Relaxed point defects in Zr3PbO (Cmcm)

Each is one defect in a periodic cell, named by the atoms that it adds and removes. Nearby atoms may have rearranged, and its site needn't be the most stable one. Unless it was free, the lattice is the bulk crystal's, which may come from another functional.

One interstitial Si atom (O14Pb14SiZr42), relaxed in r2SCAN with the lattice free:
71
Lattice="-0.0109 -0.0491 9.2111 12.6073 5.7606 -0.0449 25.2138 23.044 -0.1508" pbc="T T T"
O 14.472 11.513 -0.074
O 19.849 17.276 -0.114
Zr 35.9 27.268 0.123
Zr 16.258 10.07 0.232
Zr 21.625 15.805 0.207
Zr 18.084 15.863 0.216
Zr 27.29 21.446 0.248
Zr 7.255 4.33 0.264
Zr 12.668 10.139 0.258
O 10.617 6.095 1.269
Pb 25.249 20.227 2.12
Zr 28.891 23.512 2.131
Pb 34.202 25.953 2.144
Pb 5.443 2.902 2.227
Pb 14.428 8.638 2.204
Zr 18.086 11.914 2.181
Zr 14.464 12.05 2.21
Pb 19.826 14.447 2.197
Zr 19.851 17.742 2.188
Zr 23.461 17.787 2.186
Zr 12.501 6.267 2.319
Pb 10.871 8.849 2.271
Pb 16.38 14.372 2.261
Zr 9.004 6.345 2.476
Zr 27.118 21.555 4.05
Zr 16.238 10.062 4.15
Zr 36.042 27.277 4.101
Zr 12.686 10.108 4.244
Zr 18.072 15.839 4.247
Zr 21.633 15.842 4.165
Zr 7.157 4.269 4.262
O 25.322 23.051 4.338
O 28.861 23.036 4.399
O 14.466 11.51 4.516
O 18.015 11.495 4.504
O 19.864 17.266 4.484
O 23.47 17.28 4.522
O 8.978 5.723 4.552
Zr 30.7 24.46 4.675
Zr 16.25 12.917 4.829
Zr 19.743 12.966 4.843
Zr 21.667 18.699 4.774
Zr 25.269 18.735 4.803
Zr 1.883 1.441 4.901
Zr 10.819 7.202 4.867
Zr 25.243 22.385 6.438
Zr 8.963 5.168 6.687
Pb 21.575 14.374 6.731
Zr 28.895 22.579 6.681
Pb 32.449 25.811 6.731
Pb 3.742 2.841 6.792
Pb 12.665 8.54 6.837
Zr 14.47 10.972 6.823
Zr 18.037 11.039 6.805
Pb 18.003 14.343 6.838
Zr 23.455 16.723 6.782
Zr 19.828 16.783 6.779
Pb 23.435 20.037 6.783
Pb 27.107 20.089 6.767
O 8.951 5.662 8.718
Zr 10.677 7.225 8.74
Zr 19.828 12.921 8.736
Zr 25.285 18.639 8.691
Zr 30.685 24.416 8.698
Zr 2.057 1.524 8.776
Zr 16.261 12.873 8.822
Zr 21.656 18.61 8.775
Si 25.375 22.94 8.88
O 28.868 22.99 9.009
O 18.085 11.457 9.104
O 23.447 17.233 9.082
